Relaxed structures: Pm-3n V3Sb(100) on P63/m Nb3Te4(10-10)

5 cells of V3Sb(100) on 3 of Nb3Te4(10-10), with [02-1] along [1-210]; the film is strained by −0.1% and −1.8% in the plane and +0.6% along its normal. The learned potential PET-MAD placed the film on the substrate, for up to three pairs of terminations. DFT then relaxed up to 6 Å on each side of the interface, with the rest of the substrate held and the rest of the film rigid, and the same atoms of each slab alone.

The interface (36 Nb, 25 Sb, 48 Te and 75 V atoms), relaxed in r2SCAN+rVV10:
184
Lattice="0 10.7519 0 -10.9446 0 0 0 0 43.2" pbc="T T F"
Te -8.206 1.991 6.886
Te -4.557 1.991 6.886
Te -0.909 1.991 6.886
Te -10.031 5.29 7.202
Te -6.383 5.29 7.202
Te -2.735 5.29 7.202
Te -10.032 9.3 7.39
Te -6.384 9.3 7.39
Te -2.735 9.3 7.39
Nb -8.208 7.309 8.122
Nb -4.559 7.309 8.122
Nb -0.911 7.309 8.122
Nb -10.032 1.357 8.854
Nb -6.384 1.357 8.854
Nb -2.736 1.357 8.854
Nb -8.209 3.821 8.967
Nb -4.561 3.821 8.967
Nb -0.913 3.821 8.967
Nb -10.034 8.433 10.083
Nb -6.386 8.433 10.083
Nb -2.738 8.433 10.083
Te -8.207 10.644 10.522
Te -4.559 10.644 10.522
Te -0.911 10.644 10.522
Te -8.211 6.372 10.68
Te -4.563 6.372 10.68
Te -0.914 6.372 10.68
Te -10.032 3.154 10.968
Te -6.383 3.154 10.968
Te -2.735 3.154 10.968
Nb -10.033 0.667 12.667
Nb -6.384 0.667 12.667
Nb -2.736 0.667 12.667
Te -10.033 8.653 13.008
Te -6.384 8.653 13.008
Te -2.736 8.653 13.008
Te -8.208 2.099 14.211
Te -4.56 2.099 14.211
Te -0.912 2.099 14.211
Nb -8.208 10.085 14.552
Nb -4.56 10.085 14.552
Nb -0.912 10.085 14.552
Te -8.208 7.535 16.147
Te -4.56 7.535 16.147
Te -0.912 7.535 16.147
Te -10.033 0 16.713
Te -6.384 0 16.713
Te -2.736 0 16.713
Te -10.033 4.258 16.748
Te -6.384 4.258 16.748
Te -2.736 4.258 16.748
Nb -8.208 2.205 17.217
Nb -4.56 2.205 17.217
Nb -0.912 2.205 17.217
Nb -10.033 6.914 18.159
Nb -6.384 6.914 18.159
Nb -2.736 6.914 18.159
Nb -8.208 9.214 18.372
Nb -4.56 9.214 18.372
Nb -0.912 9.214 18.372
Nb -2.746 3.147 19.301
Nb -10.056 3.169 19.322
Nb -6.377 3.159 19.299
Te -8.21 1.139 19.803
Te -4.576 1.125 19.82
Te -0.918 1.116 19.789
Te -0.976 5.358 19.79
Te -8.181 5.346 19.865
Te -4.544 5.368 19.857
Te -10.07 8.624 20.354
Te -6.343 8.622 20.366
Te -2.729 8.611 20.404
Nb -10.181 6.021 21.852
Nb -6.246 6.002 22.037
Nb -2.66 6.168 22.036
Te -2.717 3.297 22.325
Te -10.052 3.121 22.411
Te -6.493 3.317 22.665
Te -8.185 7.583 23.047
Te -4.724 7.695 23.705
Te -0.631 7.72 23.696
Nb -0.868 4.818 23.777
Nb -4.392 4.865 23.863
Nb -8.595 4.951 23.9
V -10.694 2.638 25.102
V -2.536 6.546 25.122
V -6.545 4.347 25.191
V -5.171 10.367 25.167
V -8.504 8.911 25.304
Sb -9.912 0.223 26.19
Sb -5.484 2.184 26.217
V -8.23 2.435 26.338
Sb -7.701 6.521 26.331
V -10.488 6.653 26.272
V -0.554 8.707 26.333
V -2.727 2.227 26.393
V -9.466 4.392 26.381
V -4.926 6.504 26.37
Sb -3.275 8.823 26.389
V -7.207 0.085 26.49
V -1.66 0.289 26.503
V -3.91 4.439 26.483
Sb -1.223 4.479 26.467
V -6.096 8.697 26.515
V -4.451 0.128 27.544
V -8.865 8.734 27.548
V -0.111 2.267 27.563
V -6.579 4.379 27.62
V -2.319 6.615 27.608
V -8.872 0.664 28.8
V -6.617 1.751 28.799
V -4.513 2.803 28.803
Sb -8.833 3.359 28.832
V -8.813 6.069 28.83
V -6.664 7.098 28.847
Sb -0.093 7.656 28.816
V -4.441 8.22 28.841
V -0.047 10.378 28.765
Sb -2.287 1.223 28.897
V -2.274 3.908 28.858
V -0.095 4.963 28.863
Sb -4.46 5.523 28.882
V -2.272 9.271 28.851
Sb -6.661 9.803 28.89
V -0.06 2.299 30.048
V -4.476 0.117 30.056
V -6.648 4.427 30.061
V -2.262 6.589 30.066
V -8.85 8.719 30.071
Sb -9.938 0.127 31.295
V -7.21 0.117 31.295
V -1.724 0.138 31.294
V -8.29 2.288 31.294
Sb -5.56 2.277 31.295
V -2.832 2.267 31.295
V -9.398 4.417 31.295
V -3.912 4.438 31.294
Sb -1.182 4.428 31.295
V -10.479 6.589 31.294
Sb -7.749 6.578 31.295
V -5.021 6.568 31.295
V -6.101 8.739 31.294
Sb -3.371 8.728 31.295
V -0.643 8.718 31.295
V -4.47 0.125 32.546
V -0.092 2.276 32.546
V -6.659 4.426 32.546
V -2.281 6.577 32.546
V -8.848 8.727 32.546
Sb -2.28 1.199 33.657
Sb -8.847 3.349 33.657
Sb -4.469 5.5 33.657
Sb -0.092 7.65 33.657
Sb -6.658 9.801 33.657
V -8.864 0.644 33.817
V -6.64 1.759 33.808
V -4.486 2.794 33.817
V -2.262 3.909 33.808
V -0.109 4.945 33.817
V -8.829 6.059 33.808
V -6.675 7.095 33.817
V -4.451 8.21 33.808
V -2.297 9.245 33.817
V -0.073 10.36 33.808
V -4.471 0.128 35.032
V -0.093 2.279 35.032
V -6.66 4.429 35.032
V -2.282 6.58 35.032
V -8.849 8.73 35.032
V -7.158 0.007 36.051
V -1.805 0.246 36.059
V -2.78 2.157 36.051
V -8.371 2.396 36.059
V -9.347 4.307 36.051
V -3.994 4.546 36.059
V -4.969 6.458 36.051
V -10.56 6.697 36.059
V -0.591 8.608 36.051
V -6.183 8.847 36.059
Sb -9.951 0.126 36.411
Sb -5.574 2.276 36.411
Sb -1.196 4.426 36.411
Sb -7.763 6.577 36.411
Sb -3.385 8.727 36.411

The strained slab of Pm-3n V3Sb(100) alone (25 Sb and 75 V atoms), relaxed in r2SCAN+rVV10:
100
Lattice="0 10.7519 0 -10.9446 0 0 0 0 25.6" pbc="T T F"
V -10.498 2.543 7.228
V -5.744 4.777 7.179
V -3.226 6.036 7.154
V -4.882 10.625 7.244
V -8.641 8.767 7.263
Sb -5.639 2.236 8.144
Sb -1.22 4.419 8.108
Sb -7.752 6.43 8.134
Sb -3.331 8.643 8.098
Sb -10.035 0.078 8.172
V -2.816 2.057 8.34
V -7.211 0.009 8.397
V -1.852 0.171 8.416
V -10.466 6.643 8.428
V -6.181 8.754 8.363
V -8.381 2.22 8.457
V -9.473 4.329 8.472
V -3.897 4.29 8.54
V -5.048 6.564 8.528
V -0.593 8.596 8.451
V -2.255 6.549 9.443
V -4.481 0.063 9.471
V -0.117 2.255 9.485
V -6.627 4.372 9.491
V -8.896 8.646 9.461
V -8.91 0.597 10.746
V -6.628 1.692 10.748
V -0.136 4.867 10.73
V -8.821 6.027 10.739
V -2.344 9.189 10.726
V -0.075 10.308 10.747
Sb -2.301 1.153 10.848
V -4.536 2.731 10.761
Sb -8.837 3.307 10.844
V -2.24 3.863 10.759
V -6.707 7.03 10.768
V -4.445 8.174 10.754
Sb -6.689 9.74 10.823
Sb -4.461 5.454 10.857
Sb -0.114 7.59 10.859
V -4.51 0.057 12.035
V -0.087 2.237 12.012
V -6.646 4.384 12.029
V -2.298 6.521 12.035
V -8.861 8.671 12.053
Sb -9.958 0.07 13.247
V -7.23 0.059 13.247
V -1.744 0.08 13.246
V -8.311 2.231 13.246
Sb -5.58 2.22 13.247
V -2.852 2.21 13.247
V -9.419 4.36 13.247
V -3.933 4.381 13.246
Sb -1.202 4.37 13.247
V -10.5 6.532 13.246
Sb -7.769 6.521 13.247
V -5.041 6.51 13.247
V -6.122 8.682 13.246
Sb -3.391 8.671 13.247
V -0.663 8.661 13.247
V -4.49 0.068 14.498
V -0.113 2.218 14.498
V -6.679 4.369 14.498
V -2.302 6.519 14.498
V -8.868 8.67 14.498
Sb -2.301 1.142 15.61
Sb -8.868 3.292 15.61
Sb -4.49 5.442 15.61
Sb -0.112 7.593 15.61
Sb -6.679 9.743 15.61
V -8.885 0.587 15.769
V -6.66 1.701 15.76
V -4.507 2.737 15.769
V -2.283 3.852 15.76
V -0.129 4.887 15.769
V -8.849 6.002 15.76
V -6.696 7.038 15.769
V -4.471 8.153 15.76
V -2.318 9.188 15.769
V -0.094 10.303 15.76
V -4.492 0.071 16.984
V -0.114 2.221 16.984
V -6.68 4.372 16.984
V -2.303 6.522 16.984
V -8.869 8.673 16.984
V -1.825 0.188 18.011
V -2.801 2.1 18.003
V -8.392 2.339 18.011
V -9.367 4.25 18.003
V -4.014 4.489 18.011
V -4.99 6.4 18.003
V -10.581 6.64 18.011
V -0.612 8.551 18.003
V -6.203 8.79 18.011
V -7.179 10.701 18.003
Sb -9.972 0.068 18.363
Sb -5.594 2.219 18.363
Sb -1.216 4.369 18.363
Sb -7.783 6.519 18.363
Sb -3.405 8.67 18.363

The interface (36 Nb, 25 Sb, 48 Te and 75 V atoms), relaxed in r2SCAN+rVV10:
184
Lattice="0 10.7519 0 -10.9446 0 0 0 0 43.2" pbc="T T F"
Te -10.031 3.239 6.894
Te -6.383 3.239 6.894
Te -2.735 3.239 6.894
Nb -10.032 5.915 6.89
Nb -6.384 5.915 6.89
Nb -2.736 5.915 6.89
Te -8.21 7.57 8.155
Te -4.562 7.57 8.155
Te -0.914 7.57 8.155
Nb -8.206 4.706 8.528
Nb -4.558 4.706 8.528
Nb -0.909 4.706 8.528
Te -8.21 2.136 10.158
Te -4.562 2.136 10.158
Te -0.913 2.136 10.158
Te -10.031 5.372 10.72
Te -6.383 5.372 10.72
Te -2.735 5.372 10.72
Te -10.032 9.61 10.735
Te -6.384 9.61 10.735
Te -2.736 9.61 10.735
Nb -8.21 7.571 11.218
Nb -4.562 7.571 11.218
Nb -0.913 7.571 11.218
Nb -10.033 1.538 12.166
Nb -6.384 1.538 12.166
Nb -2.736 1.538 12.166
Nb -8.208 3.838 12.378
Nb -4.56 3.838 12.378
Nb -0.912 3.838 12.378
Nb -10.033 8.547 13.321
Nb -6.384 8.547 13.321
Nb -2.736 8.547 13.321
Te -8.208 0 13.824
Te -4.56 0 13.824
Te -0.912 0 13.824
Te -8.208 6.494 13.789
Te -4.56 6.494 13.789
Te -0.912 6.494 13.789
Te -10.033 3.217 14.39
Te -6.384 3.217 14.39
Te -2.736 3.217 14.39
Nb -10.033 0.667 15.985
Nb -6.384 0.667 15.985
Nb -2.736 0.667 15.985
Te -10.033 8.653 16.326
Te -6.384 8.653 16.326
Te -2.736 8.653 16.326
Te -8.208 2.099 17.529
Te -4.56 2.099 17.529
Te -0.912 2.099 17.529
Nb -8.208 10.085 17.87
Nb -4.56 10.085 17.87
Nb -0.912 10.085 17.87
Te -0.976 7.45 19.442
Te -8.154 7.488 19.391
Te -4.537 7.56 19.603
Te -6.322 0.035 20.038
Te -2.816 0.065 19.989
Te -10.022 4.247 19.996
Te -6.382 4.287 20.032
Te -10.03 10.736 20.013
Te -2.756 4.326 20.13
Nb -0.927 2.257 20.449
Nb -8.206 2.204 20.539
Nb -4.553 2.257 20.546
Nb -10.006 6.853 21.336
Nb -6.404 6.889 21.512
Nb -8.039 9.208 21.548
Nb -1.143 9.253 21.523
Nb -2.735 6.913 21.624
Nb -4.505 9.261 21.831
Nb -9.922 3.213 22.603
Nb -6.473 3.198 22.586
Nb -2.812 3.307 22.686
Te -1.038 1.211 22.977
Te -8.222 5.415 23.138
Te -8.231 1.126 23.24
Te -4.58 1.234 23.187
Te -0.782 5.371 23.229
Te -10.105 8.778 23.216
Te -4.715 5.277 23.639
Te -6.51 8.532 23.797
Te -2.51 8.671 23.846
V -7.97 3.305 25.011
V -10.528 1.778 25.11
V -2.531 5.837 25.123
V -4.614 10.029 25.109
V -8.942 7.819 25.265
Sb -1.6 3.458 26.168
V -0.051 5.78 26.237
Sb -5.988 1.361 26.261
V -4.321 3.609 26.318
V -5.397 5.527 26.344
Sb -10.351 9.973 26.315
V -3.288 1.239 26.371
Sb -8.166 5.617 26.436
V -1.074 7.743 26.39
V -6.566 7.839 26.44
V -7.551 9.837 26.385
V -2.2 9.968 26.39
V -8.641 1.325 26.544
V -9.856 3.522 26.541
Sb -3.876 7.75 26.497
V -0.504 1.365 27.538
V -7 3.507 27.513
V -2.635 5.623 27.55
V -9.254 7.817 27.574
V -4.853 9.979 27.581
Sb -2.667 0.277 28.846
V -7.007 0.83 28.812
V -4.872 1.865 28.773
V -2.642 2.988 28.756
V -0.525 4.02 28.791
Sb -4.846 4.573 28.833
Sb -0.482 6.714 28.831
V -2.668 8.335 28.836
V -0.456 9.424 28.837
V -9.252 10.477 28.814
Sb -9.23 2.43 28.888
V -9.241 5.122 28.878
V -7.064 6.179 28.853
V -4.863 7.254 28.902
Sb -7.05 8.879 28.867
V -0.483 1.35 30.031
V -7.034 3.509 30.041
V -2.666 5.65 30.042
V -9.245 7.802 30.067
V -4.854 9.959 30.05
V -3.218 1.344 31.287
V -8.677 1.366 31.286
Sb -5.946 1.355 31.287
V -9.785 3.495 31.287
V -4.299 3.516 31.286
Sb -1.568 3.505 31.287
V -5.407 5.645 31.287
V -10.866 5.666 31.286
Sb -8.135 5.656 31.287
V -6.488 7.817 31.286
Sb -3.757 7.806 31.287
V -1.029 7.796 31.287
V -7.596 9.946 31.287
Sb -10.324 9.956 31.287
V -2.11 9.967 31.286
V -0.478 1.353 32.538
V -7.045 3.504 32.538
V -2.667 5.654 32.538
V -9.234 7.804 32.538
V -4.856 9.955 32.538
Sb -2.667 0.277 33.65
Sb -9.233 2.427 33.65
Sb -4.856 4.577 33.65
Sb -0.478 6.728 33.65
Sb -7.045 8.878 33.65
V -7.026 0.836 33.8
V -4.873 1.872 33.809
V -2.648 2.987 33.8
V -0.495 4.022 33.809
V -9.215 5.137 33.8
V -7.062 6.173 33.809
V -4.837 7.287 33.8
V -2.684 8.323 33.809
V -0.459 9.438 33.8
V -9.251 10.473 33.809
V -0.479 1.356 35.024
V -7.046 3.507 35.024
V -2.668 5.657 35.024
V -9.235 7.808 35.024
V -4.857 9.958 35.024
V -3.166 1.235 36.043
V -9.733 3.385 36.043
V -5.355 5.535 36.043
V -0.978 7.686 36.043
V -7.544 9.836 36.043
V -8.758 1.474 36.051
V -4.38 3.624 36.051
V -0.002 5.774 36.051
V -6.569 7.925 36.051
V -2.191 10.075 36.051
Sb -5.96 1.353 36.403
Sb -1.582 3.504 36.403
Sb -8.149 5.654 36.403
Sb -3.771 7.804 36.403
Sb -10.338 9.955 36.403

The interface (36 Nb, 25 Sb, 48 Te and 75 V atoms), relaxed in r2SCAN+rVV10:
184
Lattice="0 10.7519 0 -10.9446 0 0 0 0 43.2" pbc="T T F"
Te -8.206 1.991 6.662
Te -4.557 1.991 6.662
Te -0.909 1.991 6.662
Te -10.031 5.29 6.977
Te -6.383 5.29 6.977
Te -2.735 5.29 6.977
Te -10.032 9.3 7.165
Te -6.384 9.3 7.165
Te -2.735 9.3 7.165
Nb -8.208 7.309 7.897
Nb -4.559 7.309 7.897
Nb -0.911 7.309 7.897
Nb -10.032 1.357 8.629
Nb -6.384 1.357 8.629
Nb -2.736 1.357 8.629
Nb -8.209 3.821 8.742
Nb -4.561 3.821 8.742
Nb -0.913 3.821 8.742
Nb -10.034 8.433 9.858
Nb -6.386 8.433 9.858
Nb -2.738 8.433 9.858
Te -8.207 10.644 10.297
Te -4.559 10.644 10.297
Te -0.911 10.644 10.297
Te -8.211 6.372 10.455
Te -4.563 6.372 10.455
Te -0.914 6.372 10.455
Te -10.032 3.154 10.743
Te -6.383 3.154 10.743
Te -2.735 3.154 10.743
Nb -10.033 0.667 12.442
Nb -6.384 0.667 12.442
Nb -2.736 0.667 12.442
Te -10.033 8.653 12.783
Te -6.384 8.653 12.783
Te -2.736 8.653 12.783
Te -8.208 2.099 13.986
Te -4.56 2.099 13.986
Te -0.912 2.099 13.986
Nb -8.208 10.085 14.327
Nb -4.56 10.085 14.327
Nb -0.912 10.085 14.327
Te -8.208 7.535 15.922
Te -4.56 7.535 15.922
Te -0.912 7.535 15.922
Te -10.033 0 16.488
Te -6.384 0 16.488
Te -2.736 0 16.488
Te -10.033 4.258 16.523
Te -6.384 4.258 16.523
Te -2.736 4.258 16.523
Nb -8.208 2.205 16.992
Nb -4.56 2.205 16.992
Nb -0.912 2.205 16.992
Nb -10.033 6.914 17.934
Nb -6.384 6.914 17.934
Nb -2.736 6.914 17.934
Nb -8.208 9.214 18.146
Nb -4.56 9.214 18.146
Nb -0.912 9.214 18.146
Nb -2.727 3.127 19.056
Nb -10.057 3.173 19.101
Nb -6.358 3.184 19.105
Te -8.242 5.366 19.539
Te -4.553 1.127 19.596
Te -0.917 1.122 19.602
Te -8.206 1.153 19.578
Te -0.964 5.356 19.612
Te -4.458 5.328 19.679
Te -6.359 8.614 20.136
Te -10.054 8.653 20.126
Te -2.726 8.585 20.162
Nb -6.451 5.958 21.607
Nb -10.084 6.184 21.656
Nb -2.504 5.97 21.896
Te -6.42 3.217 22.14
Te -10.066 3.375 22.174
Te -2.735 3.279 22.832
Te -8.13 7.699 22.884
Te -4.556 7.282 23.208
Te -0.925 7.797 23.363
Nb -8.204 4.964 23.5
Nb -0.589 5.04 23.817
Nb -4.974 4.657 24.082
Sb -0.466 0.943 25.502
V -2.744 2.622 25.626
Sb -7.129 3.135 25.579
Sb -4.905 9.738 25.623
Sb -2.697 5.351 25.784
Sb -9.225 7.457 25.765
V -2.648 8.09 25.787
V -4.865 1.655 25.878
V -9.338 4.758 25.867
V -7.039 5.862 25.897
V -4.9 7.008 25.883
V -0.483 9.026 25.869
V -7.127 0.467 25.983
V -0.565 3.556 26.035
V -9.176 10.166 25.959
V -2.676 10.714 26.819
V -9.282 2.048 26.901
V -4.918 4.277 26.87
V -0.498 6.415 26.907
V -7.045 8.593 26.899
V -10.866 0.004 28.166
V -6.481 2.139 28.164
Sb -3.741 2.14 28.214
V -1.029 2.1 28.163
V -7.596 4.258 28.169
V -2.107 4.302 28.226
V -8.678 6.435 28.245
V -3.246 6.428 28.212
V -9.814 8.563 28.226
V -4.307 8.611 28.179
Sb -1.591 8.588 28.242
V -5.42 10.727 28.19
Sb -10.315 4.278 28.28
Sb -5.956 6.427 28.259
Sb -8.146 10.715 28.314
V -9.25 2.118 29.449
V -4.868 4.271 29.436
V -0.495 6.433 29.438
V -2.682 10.738 29.421
V -7.046 8.564 29.461
V -7.061 0.503 30.668
Sb -0.491 1.054 30.668
V -4.861 1.607 30.668
V -2.683 2.653 30.668
Sb -7.058 3.204 30.668
V -0.483 3.757 30.668
V -9.25 4.804 30.668
Sb -2.68 5.354 30.668
V -7.05 5.907 30.668
V -4.872 6.954 30.668
Sb -9.246 7.505 30.668
V -2.672 8.058 30.668
V -0.495 9.104 30.668
Sb -4.869 9.655 30.668
V -9.239 10.208 30.668
V -9.246 2.13 31.863
V -4.869 4.28 31.863
V -0.491 6.431 31.863
V -7.058 8.581 31.863
V -2.68 10.732 31.863
V -6.507 2.145 33.141
Sb -3.772 2.13 33.071
V -1.041 2.115 33.142
Sb -10.339 4.281 33.071
V -7.607 4.266 33.142
V -2.129 4.296 33.141
V -8.696 6.446 33.141
Sb -5.961 6.431 33.071
V -3.229 6.416 33.142
V -9.796 8.567 33.142
V -4.318 8.597 33.141
Sb -1.584 8.582 33.071
V -10.885 10.747 33.141
Sb -8.15 10.732 33.071
V -5.418 10.717 33.142
V -9.248 2.131 34.411
V -4.87 4.282 34.411
V -0.492 6.432 34.411
V -7.059 8.582 34.411
V -2.681 10.733 34.411
V -7.167 0.455 35.53
V -4.763 1.655 35.526
V -2.789 2.605 35.53
V -0.386 3.806 35.526
V -9.355 4.755 35.53
V -6.952 5.956 35.526
V -4.978 6.906 35.53
V -2.574 8.107 35.526
V -0.6 9.056 35.53
V -9.141 10.257 35.526
Sb -0.491 1.055 35.689
Sb -7.058 3.205 35.689
Sb -2.68 5.356 35.689
Sb -9.247 7.506 35.689
Sb -4.869 9.656 35.689
V -9.254 2.142 36.63
V -4.876 4.293 36.63
V -0.499 6.443 36.63
V -7.065 8.593 36.63
V -2.688 10.744 36.63

The strained slab of Pm-3n V3Sb(100) alone (25 Sb and 75 V atoms), relaxed in r2SCAN+rVV10:
100
Lattice="0 10.7519 0 -10.9446 0 0 0 0 25.6" pbc="T T F"
Sb -0.477 1.062 7.196
Sb -7.057 3.239 7.19
Sb -2.677 5.378 7.187
Sb -9.22 7.495 7.187
Sb -4.841 9.636 7.19
V -6.922 0.578 7.72
V -4.975 1.547 7.718
V -2.556 2.733 7.737
V -0.548 3.732 7.689
V -9.169 4.853 7.728
V -7.075 5.89 7.701
V -4.822 6.985 7.699
V -2.73 8.02 7.729
V -0.402 9.144 7.69
V -9.344 10.141 7.737
V -9.233 2.141 8.63
V -4.862 4.299 8.628
V -0.476 6.437 8.623
V -7.035 8.575 8.628
V -2.664 10.734 8.631
V -10.857 0.013 9.859
V -1.041 2.109 9.86
V -6.491 2.169 9.851
V -7.612 4.271 9.862
V -2.116 4.312 9.854
V -3.225 6.42 9.862
V -8.671 6.453 9.861
V -9.781 8.561 9.853
V -4.285 8.604 9.861
V -5.407 10.705 9.852
Sb -3.767 2.134 9.995
Sb -10.339 4.284 9.999
Sb -5.948 6.437 10.006
Sb -1.558 8.59 9.999
Sb -8.131 10.739 9.994
V -9.233 2.137 11.147
V -2.666 10.736 11.146
V -4.855 4.287 11.153
V -0.477 6.436 11.153
V -7.044 8.585 11.153
V -7.048 0.509 12.38
Sb -0.478 1.06 12.38
V -4.848 1.613 12.38
V -2.671 2.66 12.38
Sb -7.045 3.211 12.38
V -0.47 3.763 12.38
V -9.237 4.81 12.38
Sb -2.667 5.361 12.38
V -7.037 5.914 12.38
V -4.859 6.96 12.38
Sb -9.233 7.511 12.38
V -2.659 8.064 12.38
V -0.482 9.111 12.38
Sb -4.856 9.662 12.38
V -9.226 10.214 12.38
V -9.233 2.136 13.575
V -4.856 4.287 13.575
V -0.478 6.437 13.575
V -7.045 8.588 13.575
V -2.667 10.738 13.575
Sb -3.76 2.137 14.783
Sb -10.326 4.287 14.783
Sb -5.948 6.438 14.783
Sb -1.571 8.588 14.783
Sb -8.137 10.738 14.783
V -10.872 0.001 14.853
V -1.028 2.122 14.854
V -6.494 2.152 14.853
V -7.594 4.272 14.854
V -2.116 4.302 14.853
V -3.216 6.423 14.854
V -8.683 6.452 14.853
V -9.783 8.573 14.854
V -4.305 8.603 14.853
V -5.405 10.723 14.854
V -9.235 2.138 16.123
V -4.857 4.288 16.123
V -0.479 6.439 16.123
V -7.046 8.589 16.123
V -2.668 10.739 16.123
V -7.154 0.461 17.242
V -4.75 1.662 17.237
V -2.776 2.611 17.242
V -0.372 3.812 17.237
V -9.342 4.762 17.242
V -6.939 5.963 17.237
V -4.965 6.912 17.242
V -2.561 8.113 17.237
V -0.587 9.063 17.242
V -9.128 10.263 17.237
Sb -0.478 1.061 17.401
Sb -7.045 3.212 17.401
Sb -2.667 5.362 17.401
Sb -9.234 7.513 17.401
Sb -4.856 9.663 17.401
V -9.241 2.149 18.341
V -4.863 4.299 18.341
V -0.486 6.449 18.341
V -7.052 8.6 18.341
V -2.675 10.75 18.341
